Relaxed structures: amorphous SiO2/HfO2 with an oxide layer of 75% La and 25% Sr

Each slab has the added oxide between SiO2 below and HfO2 above. Learned potentials melted, quenched and relaxed it. DFT then relaxed only its middle, for up to 12 steps.

A slab (Hf24La6O107Si24Sr2), relaxed in r2SCAN:
163
Lattice="10.5 0 0 0 10.5 0 0 0 29" pbc="T T F"
O 8.869 8.301 5.033
O 10.175 5.834 5.154
O 0.759 0.532 5.29
O 0.396 3.266 5.336
O 6.502 7.397 5.28
O 6.655 10.052 5.283
O 6.299 2.237 5.42
O 8.28 4 5.434
O 0.887 8.255 5.595
Si 10.03 7.358 5.721
Si 7.415 8.677 5.677
Si 9.808 4.388 5.829
O 5.803 4.938 5.832
Si 6.811 3.659 6.026
Si 0.844 1.93 6.141
Si 6.358 0.833 6.264
Si 0.954 9.727 6.276
Si 6.037 6.415 6.475
O 2.39 1.992 6.704
O 2.43 9.941 6.944
O 4.859 0.7 6.98
O 4.779 7.23 7.117
O 7.738 0.859 7.163
O 10.222 1.77 7.341
O 9.678 7.114 7.284
O 7.6 8.695 7.32
O 10.159 9.803 7.298
Si 3.263 0.778 7.415
O 9.866 4.404 7.444
O 6.827 3.411 7.623
O 7.197 6.24 7.634
Si 9.21 0.554 7.81
Si 8.287 7.394 8.052
O 2.878 5.903 8.185
O 4.265 3.652 8.441
Si 0.051 3.453 8.524
Si 3.914 7.117 8.46
O 1.597 3.756 8.639
Si 5.834 3.41 8.918
O 3.18 0.934 8.983
Si 3.012 4.499 8.97
O 2.994 8.327 9.033
O 9.085 0.099 9.353
O 8.503 7.887 9.565
O 0.477 8.715 9.649
O 5.978 2.02 9.695
O 4.909 6.806 9.714
O 9.931 2.902 9.849
O 6.155 4.665 9.871
Si 9.491 9.147 10.106
Si 1.962 8.529 10.321
O 3.456 4.801 10.518
Si 2.859 0.928 10.573
Si 4.998 5.476 10.684
O 1.824 2.155 10.793
O 2.237 10.007 10.985
Si 5.685 1.79 11.327
Si 0.356 2.642 11.283
O 4.165 1.176 11.438
O 1.972 7.489 11.511
O 9.245 9.192 11.672
O 0.567 4.176 11.816
O 8.767 5.613 11.844
O 6.685 0.667 11.856
O 5.641 3.243 11.993
O 10.185 1.509 12.136
O 5.265 5.874 12.201
La 7.458 7.344 12.437
Si 9.901 4.974 12.769
Sr 2.572 5.54 12.989
La 8.408 0.612 13.227
Sr 0.645 8.43 13.539
O 9.494 3.709 13.695
O 0.114 6.076 13.707
Hf 5.876 4.24 13.794
O 7.071 2.646 14.04
O 3.911 3.889 14.155
O 7.076 5.894 14.206
O 8.559 8.476 14.171
O 2.391 7.022 15.002
O 4.563 8.728 15.141
Si 9.97 3.152 15.161
O 9.18 1.716 15.346
O 1.079 3.19 15.385
La 3.502 2.057 15.497
Si 3.091 8.327 15.631
O 2.022 9.614 15.606
O 5.595 1.12 15.76
La 8.567 6.731 15.761
O 5.821 3.913 15.948
Hf 7.17 2.302 16
O 9.14 4.16 16.162
La 1.875 4.961 17.006
La 5.534 9.633 17.063
O 3.224 8.253 17.311
O 7.625 8.396 17.349
O 7.534 0.694 17.544
O 3.509 0.513 17.577
O 3.58 3.183 17.649
O 3.986 5.838 17.63
O 10.343 6.048 17.596
O 0.105 8.584 17.567
O 0.135 0.589 17.73
O 7.274 5.776 17.742
O 7.335 3.264 17.827
Hf 1.807 9.817 17.809
Hf 5.472 4.508 17.942
Hf 9.005 9.749 18.074
O 0.467 3.517 18.289
Hf 9.063 4.452 18.259
O 5.441 8.248 19.052
Hf 3.863 1.751 19.162
Hf 0.23 7.246 19.232
Hf 3.69 7.16 19.156
Hf 7.174 7.204 19.203
Hf 7.188 1.848 19.285
Hf 0.104 1.867 19.282
O 5.451 3.066 19.392
O 1.948 8.531 19.405
O 1.93 5.94 19.546
O 5.482 0.568 19.606
O 1.959 0.893 19.627
O 8.93 8.368 19.55
O 8.933 0.515 19.717
O 8.907 3.005 19.67
O 5.495 5.797 19.703
O 8.99 5.835 19.756
O 0.202 1.746 21.349
O 3.706 1.742 21.348
O 7.21 1.745 21.352
O 0.206 6.997 21.361
O 3.708 6.992 21.357
O 7.213 6.994 21.356
O 3.705 4.465 21.546
O 0.21 9.717 21.549
O 3.711 9.715 21.543
O 7.214 9.717 21.546
O 0.209 4.47 21.556
O 7.21 4.468 21.551
Hf 1.96 0.332 21.828
Hf 5.462 0.332 21.832
Hf 8.961 0.336 21.834
Hf 1.958 5.584 21.844
Hf 5.458 5.583 21.837
Hf 8.96 5.586 21.845
Hf 0.207 2.994 22.939
Hf 3.706 2.994 22.934
Hf 7.208 2.997 22.938
Hf 3.711 8.248 22.938
Hf 7.213 8.248 22.939
Hf 0.21 8.25 22.944
O 1.956 1.701 23.299
O 5.457 1.701 23.305
O 8.958 1.704 23.309
O 1.96 6.955 23.315
O 5.463 6.953 23.309
O 8.959 6.956 23.319
O 1.96 4.143 23.371
O 5.455 4.143 23.361
O 8.957 4.145 23.371
O 1.963 9.398 23.362
O 5.461 9.395 23.36
O 8.961 9.4 23.366

A slab (Hf24La6O107Si24Sr2), relaxed in r2SCAN:
163
Lattice="10.5 0 0 0 10.5 0 0 0 29" pbc="T T F"
O 4.819 0.511 5.115
O 2.461 5.691 5.279
O 5.513 8.206 5.267
O 2.208 0.648 5.443
O 7.657 6.452 5.42
O 1.726 8.403 5.382
O 7.354 10.024 5.383
O 10.147 10.12 5.355
O 3.628 3.132 5.469
O 5.112 5.533 5.455
O 10.402 6.494 5.649
Si 5.764 9.775 5.71
Si 3.611 1.467 5.792
Si 3.704 4.766 5.881
Si 6.106 6.777 5.859
Si 1.471 6.856 5.916
Si 1.202 9.896 5.862
Si 8.765 9.824 6.199
Si 8.962 6.721 6.391
O 8.879 8.307 6.796
O 5.441 9.821 7.317
O 8.666 0.412 7.389
O 3.866 1.414 7.392
O 8.414 3.063 7.537
O 3.632 4.993 7.502
O 1.766 6.825 7.525
O 6.324 6.992 7.464
O 1.096 9.805 7.466
O 8.94 5.704 7.67
Si 5.03 0.634 8.209
Si 7.987 1.631 8.186
O 6.371 1.542 8.259
Si 3.048 6.274 8.347
Si 8.961 4.293 8.467
O 4.09 7.516 8.545
O 0.04 3.918 8.828
Si 5.633 7.176 8.907
Si 0.998 10.235 9.009
O 0.545 1.294 9.058
O 2.434 3.077 9.404
O 5.606 5.671 9.491
O 4.747 0.238 9.707
Si 0.833 2.773 9.666
O 7.89 4.327 9.725
O 0.029 9.128 9.702
O 8.427 1.535 9.765
O 2.596 5.858 9.838
O 2.33 10.107 9.882
O 6.301 8.114 10.021
O 5.153 3.269 10.12
Si 6.299 4.467 10.252
Si 3.594 3.026 10.523
Si 3.575 0.055 10.805
O 0.381 2.925 11.21
O 8.652 8.114 11.18
Si 9.998 9.014 11.224
Si 8.294 0.872 11.253
O 3.317 1.631 11.312
O 7.125 10.245 11.279
Si 2.735 5.715 11.438
Si 7.092 8.614 11.368
O 9.686 0.067 11.631
O 3.185 4.112 11.688
O 6.58 4.757 11.79
O 1.192 5.79 12.021
O 3.852 9.707 12.062
O 8.003 2.021 12.344
O 3.822 6.485 12.273
O 0.463 8.316 12.346
La 8.876 4.313 12.391
O 6.66 8.103 12.83
Si 0.621 6.871 13.124
La 1.517 2.333 13.177
La 5.083 4.645 13.609
O 9.664 6.319 13.598
Sr 4.402 8.43 13.84
O 3.739 2.626 14.09
O 9.952 3.185 14.2
O 7.305 4.043 14.316
O 8.839 10.325 14.32
O 1.633 6.888 14.368
O 1.077 0.515 14.45
La 7.827 1.96 14.745
La 8.204 7.958 14.82
O 4.47 6.293 15.004
Si 10.245 10.477 15.149
O 2.044 4.262 15.459
O 10.309 8.994 15.805
Hf 2.789 6.221 15.888
O 6.22 8.227 15.873
Hf 3.439 2.646 15.991
La 10.353 4.487 16.161
O 9.849 1.09 16.333
O 4.662 1.121 16.43
O 4.697 4.015 16.467
O 2.474 8.037 16.603
O 9.714 6.611 16.687
Hf 0.609 8.005 17.354
O 1.961 2.476 17.59
O 6.929 6.074 17.627
O 1.547 5.927 17.724
O 6.634 2.563 17.84
Hf 5.896 7.865 17.755
O 7.079 9.786 17.767
O 1.272 10.027 17.928
Hf 5.572 0.65 18.095
Hf 0.279 1.327 18.095
Hf 5.723 4.591 18.094
O 4.384 6.417 18.091
O 9.576 3.216 18.24
O 4.498 9.309 18.418
O 9.685 8.377 18.887
Sr 8.796 6.099 19.177
O 9.293 0.838 19.319
O 4.012 1.132 19.286
Hf 8.005 2.542 19.343
O 4.129 4.253 19.334
Hf 2.769 6.013 19.292
Hf 2.753 9.827 19.277
Hf 8.219 9.569 19.412
Hf 2.812 2.759 19.453
O 2.004 7.92 19.691
O 6.904 7.998 19.742
O 7.008 4.303 19.786
O 6.805 0.879 19.876
O 1.529 1.076 19.878
O 1.597 4.396 19.898
O 2.819 2.67 21.486
O 8.072 2.67 21.503
O 2.815 6.168 21.485
O 8.067 6.173 21.503
O 2.82 9.683 21.487
O 8.076 9.68 21.504
O 0.289 2.67 21.69
O 5.546 2.672 21.696
O 0.287 6.169 21.686
O 5.541 6.174 21.689
O 0.292 9.671 21.691
O 5.547 9.675 21.695
Hf 1.407 0.922 21.972
Hf 6.661 0.923 21.989
Hf 1.403 4.42 21.969
Hf 6.657 4.422 21.985
Hf 1.402 7.92 21.968
Hf 6.656 7.923 21.986
Hf 4.066 2.671 23.076
Hf 9.324 2.667 23.086
Hf 4.065 6.171 23.074
Hf 9.321 6.168 23.085
Hf 4.069 9.675 23.074
Hf 9.326 9.67 23.087
O 2.776 0.926 23.447
O 2.772 4.423 23.443
O 2.773 7.924 23.437
O 5.216 0.922 23.508
O 8.03 0.922 23.465
O 10.473 0.919 23.507
O 5.212 4.425 23.504
O 8.026 4.421 23.459
O 10.469 4.419 23.504
O 5.211 7.922 23.505
O 8.026 7.922 23.46
O 10.469 7.916 23.502

A slab (Hf24La6O107Si24Sr2), relaxed in r2SCAN:
163
Lattice="10.5 0 0 0 10.5 0 0 0 29" pbc="T T F"
O 3.032 5.545 5.026
O 3.666 2.724 5.102
O 1.016 7.548 5.06
O 8.821 7.913 5.327
O 10.329 9.98 5.251
O 4.324 0.111 5.487
O 6.169 8.656 5.451
O 1.853 0.997 5.634
O 9.912 2.078 5.747
O 6.963 6.157 5.691
Si 2.386 6.914 5.708
O 3.54 8.05 5.688
Si 10.304 8.427 5.729
Si 3.625 4.202 5.792
Si 3.38 1.358 5.954
Si 7.364 7.682 5.994
Si 4.714 9.126 6.032
Si 0.332 0.782 6.069
O 7.902 3.769 6.179
O 5.187 4.408 6.159
O 10.488 4.592 6.471
Si 6.7 4.818 6.537
Si 9.413 3.357 6.614
O 2.556 3.998 7.015
O 1.871 6.428 7.191
Si 1.29 4.928 7.427
O 10.494 8.426 7.359
O 3.558 1.579 7.561
O 7.48 7.823 7.594
O 4.841 9.188 7.633
O 0.295 0.471 7.673
O 6.757 5.049 8.148
O 9.469 2.91 8.175
Si 10.331 9.633 8.448
O 4.723 3.605 8.775
Si 4.174 2.086 8.941
O 0.932 4.416 8.944
Si 5.104 9.893 9.046
Si 7.653 8.295 9.135
O 5.377 0.987 9.174
O 8.956 9.334 9.24
Si 9.999 3.752 9.442
Si 5.612 4.933 9.355
O 1.046 9.76 9.624
O 9.156 5.086 9.685
O 4.727 6.188 9.729
O 6.37 9.122 9.664
O 3.713 9.546 9.839
O 2.931 1.576 9.95
O 7.825 7.141 10.23
Si 2.445 0.012 10.253
O 6.685 4.694 10.607
O 9.809 2.731 10.675
Si 8.031 5.591 10.717
O 7.816 0.921 11.701
La 4.41 7.668 11.75
O 2.256 10.351 11.812
Si 9.119 1.915 11.951
La 0 9.316 12.123
O 8.682 5.59 12.188
O 5.717 9.589 12.45
O 10.325 1.083 12.567
Si 7.192 10.232 12.731
O 8.312 9.078 12.803
O 8.513 3.058 12.939
O 4.7 3.209 12.954
O 4.862 5.921 12.989
La 2.665 1.716 13.36
O 2.53 4.484 13.36
Si 8.899 4.576 13.459
Si 4.198 4.601 13.609
O 3.159 8.18 13.685
O 0.177 8.041 13.828
O 10.465 4.567 13.888
O 7.093 0.335 14.259
La 6.357 2.606 14.649
Si 1.426 4.541 14.589
O 7.854 4.837 14.602
O 1.436 0.23 14.79
O 4.29 1.241 14.849
La 4.823 9.581 14.973
Hf 1.663 7.861 15.091
O 4.53 4.529 15.218
Sr 8.703 9.068 15.31
O 1.724 3.118 15.377
O 1.734 5.865 15.449
Sr 6.563 5.912 16.162
O 6.473 8.469 16.349
O 3.047 8.784 16.297
Hf 1.16 1.206 16.439
O 0.163 8.316 16.495
O 9.987 2.146 16.82
O 6.595 3.174 16.775
La 3.434 3.817 17.357
O 2.524 1.787 17.772
O 8.361 7.511 18.049
O 1.2 10.21 18.015
O 1.061 4.53 18.082
O 8.145 4.766 18.063
O 5.473 4.974 18.066
O 8.476 10.007 18.072
O 4.91 10.17 18.084
Hf 3.163 8.914 18.236
Hf 9.782 3.468 18.3
Si 6.68 3.608 18.386
Hf 10.208 8.61 18.403
Hf 6.637 8.796 18.351
O 4.644 7.596 18.507
O 1.755 7.549 18.69
O 5.398 2.64 18.932
O 7.913 2.514 18.973
O 10.331 1.981 19.571
Hf 1.242 5.835 19.614
Hf 8.349 6.143 19.628
Hf 8.571 0.741 19.659
Hf 1.577 0.973 19.694
Hf 4.754 0.977 19.685
Hf 5.072 6.037 19.703
O 10.114 7.144 19.828
O 3.189 5.178 19.923
O 6.693 7.353 19.906
O 6.682 10.289 20.036
O 6.699 4.679 20.123
O 9.996 4.667 20.118
O 3.095 9.948 20.064
O 10.176 9.952 20.135
O 3.129 2.036 20.222
O 1.398 0.643 21.779
O 4.905 0.645 21.774
O 8.408 0.639 21.783
O 1.394 5.891 21.779
O 4.903 5.89 21.775
O 8.4 5.89 21.779
O 1.398 3.366 21.968
O 4.901 3.369 21.968
O 8.399 3.362 21.968
O 1.402 8.618 21.971
O 4.906 8.62 21.959
O 8.408 8.615 21.971
Hf 3.149 4.487 22.261
Hf 6.652 4.487 22.262
Hf 10.148 4.485 22.261
Hf 3.155 9.738 22.257
Hf 6.659 9.738 22.257
Hf 10.155 9.738 22.268
Hf 1.401 1.902 23.36
Hf 4.902 1.903 23.358
Hf 8.401 1.901 23.364
Hf 1.399 7.152 23.36
Hf 4.902 7.155 23.352
Hf 8.401 7.15 23.361
O 3.157 0.614 23.725
O 6.653 0.614 23.727
O 10.156 0.613 23.74
O 3.15 5.866 23.725
O 6.653 5.864 23.731
O 10.149 5.861 23.731
O 3.15 3.055 23.788
O 6.65 3.055 23.792
O 10.149 3.053 23.788
O 3.156 8.305 23.782
O 6.65 8.306 23.783
O 10.152 8.303 23.796

A slab (Hf24La6O107Si24Sr2), relaxed in r2SCAN:
163
Lattice="10.5 0 0 0 10.5 0 0 0 29" pbc="T T F"
O 9.397 2.346 5.117
O 8.346 4.826 5.124
O 0.727 4.237 5.151
Si 9.644 3.925 5.519
O 1.41 1.772 5.587
O 10.32 10.194 5.608
O 6.551 6.678 5.731
O 3.377 3.662 5.795
Si 10.37 1.303 5.903
Si 1.814 3.294 5.997
O 2.364 9.515 6.112
Si 7.235 5.285 6.241
O 4.699 8.564 6.336
O 6.019 4.172 6.386
Si 0.819 9.331 6.563
O 4.219 6.012 6.656
Si 5.361 7.169 6.723
Si 4.443 4.417 6.778
O 0.429 7.787 6.891
O 9.6 4.135 7.106
Si 3.451 9.07 7.24
O 9.992 1.498 7.485
O 1.483 3.366 7.595
O 7.773 5.666 7.75
O 2.749 7.837 8.078
O 0.869 9.965 8.063
Si 0.24 4.218 8.225
Si 1.226 7.245 8.24
O 4.053 10.207 8.243
O 4.112 3.984 8.303
O 0.948 5.666 8.336
O 5.928 7.349 8.251
Si 10.428 0.563 8.738
Si 7.205 6.626 8.933
O 8.289 7.748 9.281
O 9.256 10.077 9.286
O 10.259 3.517 9.537
O 0.452 7.844 9.556
Si 4.593 0.091 9.74
O 6.071 0.79 9.814
Si 3.596 4.106 9.871
Si 9.495 8.588 9.876
O 0.577 1.257 10
O 2.093 3.584 10.267
O 3.518 5.676 10.333
O 6.573 5.98 10.267
O 3.46 1.11 10.354
O 7.737 2.877 10.373
O 9.101 5.445 10.624
Si 0.683 2.749 10.708
O 4.58 9.334 10.785
Si 7.117 1.471 10.915
O 4.645 3.506 10.991
Si 8.608 4.04 11.179
Sr 0.707 6.053 11.478
O 9.602 8.61 11.482
O 8.176 0.555 11.675
Si 2.764 1.088 11.822
O 9.933 3.199 11.826
Si 3.729 6.04 11.923
Si 6.79 6.001 11.876
O 3.016 7.527 11.972
O 1.434 1.966 12.053
Si 3.739 8.971 12.15
O 6.181 1.822 12.235
O 2.487 10.052 12.243
O 7.485 4.58 12.341
O 5.253 6.129 12.433
Si 4.957 2.844 12.455
O 7.476 7.346 12.485
O 3.75 1.802 12.887
O 2.776 5.175 12.874
Si 8.925 8.009 12.86
La 9.97 0.815 13.2
O 9.943 6.872 13.334
O 4.635 8.976 13.455
O 5.109 3.679 13.79
Sr 6.556 10.354 13.841
O 8.784 9.252 13.87
O 0.55 4.205 14.608
O 8.741 2.006 14.744
La 2.73 3.61 14.735
O 1.109 1.57 15.058
La 0.313 6.483 15.427
La 3.902 7.429 15.359
O 1.816 8.298 15.387
La 6.766 3.334 15.544
O 5.747 1.206 15.653
Hf 10.226 2.892 15.867
O 5.421 5.459 15.971
O 2.384 5.532 16.063
O 8.867 4.504 16.322
O 4.257 9.373 16.631
La 1.841 10.26 16.734
Hf 5.418 0.288 17.398
O 0.857 3.735 17.44
O 10.303 1.445 17.509
O 10.265 9.152 17.463
O 3.646 1.343 17.645
O 7.395 1.569 17.649
O 7.18 9.522 17.609
O 7.198 6.784 17.79
O 3.694 6.857 17.816
Hf 5.395 5.638 17.902
O 0.116 6.367 17.864
Hf 8.877 0.022 18.079
Hf 8.7 5.41 18.15
O 3.955 4.208 18.229
O 6.811 4.216 18.215
Hf 2.095 5.295 18.165
O 1.947 9.1 18.937
Hf 0.307 2.646 19.206
Hf 0.15 8.014 19.189
Hf 3.511 2.508 19.272
Hf 7.338 2.621 19.308
O 9.097 3.845 19.311
Hf 7.067 8.189 19.268
O 5.277 9.323 19.266
Hf 3.647 8.159 19.351
O 5.451 1.75 19.649
O 1.9 3.899 19.643
O 8.889 9.189 19.594
O 1.85 1.365 19.731
O 8.961 1.342 19.752
O 1.911 6.677 19.75
O 5.446 6.731 19.764
O 8.896 6.688 19.766
O 0.162 2.603 21.397
O 3.668 2.599 21.394
O 7.168 2.601 21.395
O 0.16 7.854 21.409
O 3.667 7.851 21.407
O 7.169 7.853 21.408
O 0.169 0.074 21.595
O 3.669 0.072 21.592
O 7.17 0.072 21.595
O 0.17 5.327 21.602
O 3.67 5.325 21.598
O 7.171 5.326 21.6
Hf 1.919 1.188 21.878
Hf 5.421 1.187 21.878
Hf 8.919 1.19 21.88
Hf 1.92 6.44 21.892
Hf 5.422 6.439 21.891
Hf 8.919 6.443 21.895
Hf 3.67 3.85 22.981
Hf 7.171 3.85 22.983
Hf 0.17 3.851 22.984
Hf 0.168 9.107 22.99
Hf 3.67 9.106 22.987
Hf 7.17 9.105 22.989
O 1.919 2.557 23.349
O 5.419 2.556 23.35
O 8.918 2.558 23.355
O 1.923 4.998 23.415
O 5.42 4.997 23.413
O 8.921 4.999 23.416
O 1.917 7.811 23.362
O 5.418 7.81 23.363
O 8.917 7.811 23.37
O 1.921 10.253 23.409
O 5.418 10.252 23.41
O 8.92 10.254 23.412

A slab (Hf24La6O107Si24Sr2), relaxed in r2SCAN:
163
Lattice="10.5 0 0 0 10.5 0 0 0 30" pbc="T T F"
O 6.332 1.3 5.431
O 9.19 0.723 5.452
O 3.861 0.31 5.594
O 1.359 10.039 5.678
O 3.289 8.157 5.858
O 3.444 5.372 6.011
Si 7.74 1.018 6.205
Si 2.856 9.693 6.24
Si 10.483 0.13 6.323
Si 4.929 1.329 6.285
O 4.402 2.863 6.365
Si 3.821 6.833 6.637
O 5.456 6.79 6.654
O 7.414 4.981 6.924
O 1.947 3.514 7.01
Si 3.469 4.04 6.96
O 8.003 7.577 7.02
O 7.447 10.14 6.987
O 0.426 1.409 7.193
O 7.867 2.301 7.192
O 9.841 3.925 7.158
O 9.927 9.384 7.196
Si 6.879 6.454 7.349
Si 0.567 2.962 7.584
Si 8.284 3.799 7.62
Si 8.409 9.022 7.625
O 5.157 0.792 7.818
O 3.045 9.826 7.871
O 3.082 6.84 8.115
O 3.98 4.497 8.465
O 5.314 8.679 8.638
Si 4.472 10.071 8.644
O 6.716 6.516 8.968
O 0.556 2.949 9.202
O 8.104 3.951 9.212
O 8.279 9.181 9.217
O 9.374 0.966 9.599
Si 2.973 6.772 9.741
Si 5.796 7.595 9.732
Si 4.19 4.312 10.047
O 5.728 4.73 10.188
Si 0.118 1.776 10.301
O 4.437 10.324 10.267
Si 8.434 10.385 10.322
O 2.834 5.229 10.399
O 4.436 7.06 10.353
O 1.871 7.745 10.387
O 6.905 0.451 10.612
Si 7.301 4.412 10.58
O 1.404 0.927 10.667
O 6.431 8.424 10.985
O 4.184 3.009 11.062
Si 5.78 9.956 11.203
O 8.032 5.602 11.323
O 9.971 2.503 11.609
O 6.903 3.218 11.689
O 8.942 9.91 11.765
Sr 0.939 4.409 11.87
Si 1.497 7.65 12.03
O 0.215 6.682 12.09
Si 5.364 3.372 12.249
La 2.901 0.638 12.383
La 8.616 7.565 12.4
O 2.789 7.018 12.705
O 1.119 9.095 12.686
O 5.223 9.968 12.684
O 4.947 4.826 12.772
O 1.899 2.443 13.325
O 5.149 2.247 13.395
La 9.208 1.381 13.55
Hf 3.806 5.862 14.008
O 2.005 4.81 14.191
O 7.591 8.298 14.253
O 6.958 0.605 14.435
Si 1.231 9.401 14.406
O 2.673 10.114 14.383
Hf 5.916 9.139 14.538
Si 1.597 3.303 14.648
Si 6.058 1.906 14.744
O 4.849 7.428 14.713
O 10.493 10.48 14.717
O 7.136 3.119 14.986
O 10.483 3.056 14.958
O 0.877 8.108 15.247
O 4.461 4.882 15.606
O 5.009 1.66 15.946
O 2.184 2.927 16.139
O 7.486 5.544 16.277
Si 7.419 3.966 16.415
O 5.802 9.306 16.496
Sr 9.856 8.805 16.897
Hf 4.067 3.515 17.043
La 5.52 6.685 17.034
Hf 0.14 2.672 17.07
O 8.7 3.228 17.144
O 6.181 3.557 17.409
O 3.131 10.036 17.457
Hf 4.917 0.294 17.581
O 3.943 4.995 18.211
O 0.024 1.175 18.329
O 0.745 3.981 18.293
O 4.022 2.044 18.468
O 6.751 0.617 18.612
O 4.127 7.637 18.728
O 0.865 8.293 18.728
O 7.647 8.106 18.787
Hf 2.781 9.068 19.127
La 7.238 2.918 19.522
O 6.545 5.272 19.738
O 4.625 10.257 19.721
Hf 7.098 9.654 19.92
O 9.567 5.606 20.107
O 2.007 0.241 20.214
Hf 0.549 4.137 20.207
O 8.859 0.008 20.34
La 4.137 5.938 20.287
Hf 0.068 0.92 20.351
Hf 3.73 1.501 20.386
O 1.777 5.621 20.368
Hf 7.715 6.706 20.352
Hf 0.509 7.216 20.371
O 9.556 2.734 20.722
O 2.094 2.821 20.826
O 5.43 2.658 20.852
O 6.115 8.032 20.885
O 2.269 8.078 20.941
O 9.24 8.025 20.965
O 0.475 1.488 22.522
O 3.972 1.489 22.524
O 7.474 1.489 22.523
O 0.476 6.739 22.527
O 3.973 6.739 22.527
O 7.471 6.74 22.527
O 0.473 4.01 22.715
O 3.973 4.011 22.72
O 7.474 4.011 22.718
O 0.473 9.26 22.718
O 3.976 9.263 22.716
O 7.472 9.261 22.721
Hf 2.223 2.893 23.008
Hf 5.723 2.894 23.008
Hf 9.223 2.893 23.008
Hf 2.224 8.143 23.011
Hf 5.722 8.142 23.014
Hf 9.223 8.143 23.012
Hf 0.474 0.228 24.104
Hf 3.975 0.228 24.105
Hf 7.474 0.226 24.106
Hf 0.474 5.476 24.106
Hf 3.973 5.477 24.109
Hf 7.473 5.477 24.107
O 2.222 1.517 24.48
O 5.724 1.511 24.475
O 9.223 1.513 24.476
O 2.221 4.325 24.534
O 5.724 4.322 24.537
O 9.224 4.323 24.535
O 2.223 6.767 24.483
O 5.72 6.762 24.483
O 9.223 6.764 24.481
O 2.225 9.577 24.533
O 5.722 9.571 24.542
O 9.224 9.573 24.538

A slab (Hf24La6O107Si24Sr2), relaxed in r2SCAN:
163
Lattice="10.5 0 0 0 10.5 0 0 0 29" pbc="T T F"
O 3.067 4.83 5.039
O 4.667 7.1 5.107
O 5.625 4.54 5.159
O 2.52 8.545 5.234
O 5.421 1.825 5.42
O 1.335 2.779 5.448
O 0.708 10.421 5.491
Si 4.436 5.567 5.553
O 0.04 7.7 5.569
O 4.965 9.688 5.551
O 9.241 5.176 5.679
Si 4.02 8.399 5.843
O 3.071 0.876 5.94
O 7.597 3.036 5.918
Si 5.995 3.208 6.024
Si 1.106 8.886 5.951
Si 1.522 1.25 6.054
Si 2.011 4.146 6.081
Si 4.64 0.647 6.185
Si 10.241 6.297 6.347
O 1.077 5.396 6.535
Si 8.636 4.002 6.649
O 4.352 5.691 7.174
O 9.753 3.099 7.39
O 2.792 3.655 7.434
O 5.402 3.393 7.548
O 3.855 8.33 7.473
O 1.115 1.322 7.599
O 1.316 8.785 7.578
O 5.012 0.699 7.769
O 7.817 4.798 7.805
O 9.558 6.74 7.766
Si 4.153 4.334 8.033
Si 10.461 2.067 8.407
Si 2.661 8.774 8.495
Si 8.626 5.834 8.735
O 2.917 10.335 8.971
Si 4.411 0.519 9.252
O 4.337 4.412 9.619
O 7.686 6.834 9.575
O 2.395 7.735 9.708
O 9.301 4.765 9.794
O 10.154 1.761 9.866
O 4.756 1.93 9.955
O 5.029 9.823 10.156
O 6.903 3.631 10.369
Si 5.243 3.387 10.594
Si 8.282 4.237 11.004
Si 7.16 6.918 11.14
Si 2.059 7.843 11.327
O 5.656 6.592 11.424
O 0.827 8.91 11.392
Si 10.158 1.853 11.573
Si 4.329 9.714 11.632
O 3.329 0.493 11.779
O 9.115 3.071 11.808
O 7.648 8.363 11.77
O 8.048 5.623 11.855
O 1.188 2.123 11.994
O 3.442 8.423 11.956
O 9.696 0.399 12.056
O 4.995 3.485 12.142
O 1.708 6.541 12.199
O 5.555 9.842 12.635
Si 0.105 9.62 12.678
Si 2.277 1.178 12.839
Si 6.938 9.056 13.11
O 1.333 10.457 13.442
La 5.124 5.629 13.589
O 9.866 8.693 13.698
Sr 5.625 1.67 13.893
Si 1.759 6.211 13.873
O 3.104 1.866 13.975
O 6.543 7.737 13.979
O 2.946 5.125 14.1
O 7.488 10.158 14.115
O 6.943 4.433 14.344
O 0.417 5.496 14.402
La 8.774 6.285 14.433
O 2.04 7.539 14.741
O 4.827 9.952 15.642
O 5.053 3.023 15.841
La 2.435 9.634 15.804
Sr 9.321 10.181 15.767
La 2.486 3.414 15.865
O 5.154 6.793 15.963
Hf 6.189 8.472 15.97
O 1.505 1.328 16.225
Hf 6.947 3.799 16.249
O 8.21 7.867 16.158
O 7.961 2.092 16.325
O 8.473 5.188 16.367
O 0.389 8.881 17.206
La 1.348 6.721 17.347
La 4.856 1.094 17.49
O 0.719 3.614 17.65
O 3.203 5.225 17.712
O 3.338 7.997 17.651
O 6.903 10.295 17.666
O 6.455 5.221 17.837
Hf 8.157 6.612 17.893
O 6.365 7.824 17.93
O 2.841 10.488 17.986
O 9.968 0.652 18.095
Hf 4.715 6.559 18.126
O 3.204 2.599 18.176
Hf 8.128 1.417 18.33
Hf 1.384 1.52 18.328
O 9.993 6.024 18.299
O 6.344 2.593 18.401
O 8.532 8.269 19.164
Hf 10.317 9.281 19.23
O 8.6 3.085 19.346
Hf 10.278 4.274 19.356
Hf 2.875 4.109 19.475
O 1.367 8.081 19.509
Hf 3.114 9.119 19.48
Hf 6.593 9.218 19.486
Hf 6.727 4.151 19.57
O 4.925 0.012 19.79
O 4.8 5.074 19.85
O 4.775 7.882 19.766
O 1.311 0.13 19.935
O 1.261 2.844 19.921
O 1.438 5.429 19.916
O 8.141 5.539 19.889
O 8.084 0.212 19.963
O 3.069 4.212 21.581
O 6.569 4.213 21.579
O 10.072 4.214 21.58
O 3.069 9.462 21.579
O 6.571 9.463 21.577
O 10.071 9.464 21.578
O 3.071 1.49 21.774
O 6.571 1.489 21.772
O 10.072 1.491 21.773
O 3.071 6.738 21.776
O 6.572 6.739 21.772
O 10.072 6.74 21.773
Hf 1.321 0.377 22.063
Hf 4.82 0.377 22.062
Hf 8.321 0.377 22.061
Hf 1.32 5.626 22.065
Hf 4.821 5.626 22.064
Hf 8.322 5.626 22.064
Hf 3.071 2.961 23.164
Hf 6.571 2.961 23.163
Hf 10.072 2.962 23.162
Hf 3.072 8.212 23.164
Hf 6.572 8.212 23.16
Hf 10.071 8.213 23.163
O 1.318 4.257 23.54
O 4.821 4.258 23.539
O 8.321 4.255 23.536
O 1.319 9.507 23.537
O 4.822 9.507 23.536
O 8.319 9.506 23.534
O 1.322 1.815 23.587
O 4.821 1.816 23.587
O 8.32 1.815 23.586
O 1.321 7.065 23.589
O 4.823 7.067 23.586
O 8.321 7.065 23.588
